Relaxed surfaces of AgScTe2 (R-3m)

Miller indices refer to the conventional cell with roughly a = 4.1 Å, c = 21.7 Å. A slab's termination, or an adsorbate's site, needn't be the most stable one. Unless it was free, the lattice is the bulk crystal's, which may come from another functional.

A (10-14) slab (5 Ag, 5 Sc and 10 Te atoms), relaxed in r2SCAN with the first 4 atoms held:
20
Lattice="4.21 0 0 0 8.5295 0 0 0 26.966" pbc="T T F"
Te 0 0.005 13.442
Sc 2.105 2.078 13.483
Te 0 4.151 13.524
Ag 2.105 6.343 13.483
Te 0 4.681 6.718
Te 0 0.051 7.56
Sc 2.105 6.611 7.703
Ag 2.105 3.348 8.09
Ag 0 4.672 9.569
Sc 0 0.075 10.467
Te 2.105 2.086 10.55
Te 2.105 6.428 10.542
Te 2.105 2.07 16.416
Te 2.105 6.257 16.424
Sc 0 4.081 16.499
Ag 0 8.013 17.397
Ag 2.105 0.808 18.876
Sc 2.105 6.074 19.263
Te 0 4.105 19.406
Te 0 8.005 20.248

A (10-17) slab (7 Ag, 7 Sc and 14 Te atoms), relaxed in r2SCAN with the first 12 atoms held:
28
Lattice="4.21 0 0 -2.105 11.0225 0 0 0 30.4926" pbc="T T F"
Te 2.105 4.586 12.087
Sc 0 2.58 12.61
Te 2.105 0.574 13.134
Ag 2.105 9.499 13.769
Te 0 7.4 14.405
Sc 2.105 5.394 14.929
Te 0 3.388 15.452
Ag 2.105 1.29 16.088
Te 2.105 10.215 16.723
Sc 0 8.208 17.247
Te 2.105 6.202 17.771
Ag 0 4.104 18.406
Te -0.001 10.092 7.433
Te -0.001 6.108 7.712
Sc 2.104 8.263 8.123
Ag 2.104 5.273 9.417
Te 0 1.922 9.81
Sc 2.105 0.007 10.132
Ag -0.001 7.015 10.388
Te 2.104 8.897 10.91
Te 2.106 1.843 19.294
Sc 2.105 10.728 19.553
Te 0 8.766 20.122
Ag 2.105 4.931 20.18
Te 0.001 4.707 22.03
Ag 0.001 10.622 22.036
Sc 2.106 2.644 22.065
Te 0.001 0.899 23.222

A (0001) slab (4 Ag, 4 Sc and 8 Te atoms), relaxed in r2SCAN with the first 6 atoms held:
16
Lattice="4.21 0 0 0 7.292 0 0 0 28.9172" pbc="T T F"
Te 0 0 12.634
Te 2.105 3.646 12.634
Ag 0 2.431 14.459
Ag 2.105 6.077 14.459
Te 2.105 1.215 16.283
Te 0 4.861 16.283
Ag 0 0.031 8.745
Te 2.105 5.753 9.163
Te 0 2.599 9.261
Sc 2.105 1.248 10.842
Sc 0 4.885 11.05
Sc 2.105 3.622 17.867
Sc 0 7.259 18.075
Te 2.105 5.908 19.656
Te 0 2.754 19.754
Ag 2.105 1.184 20.173
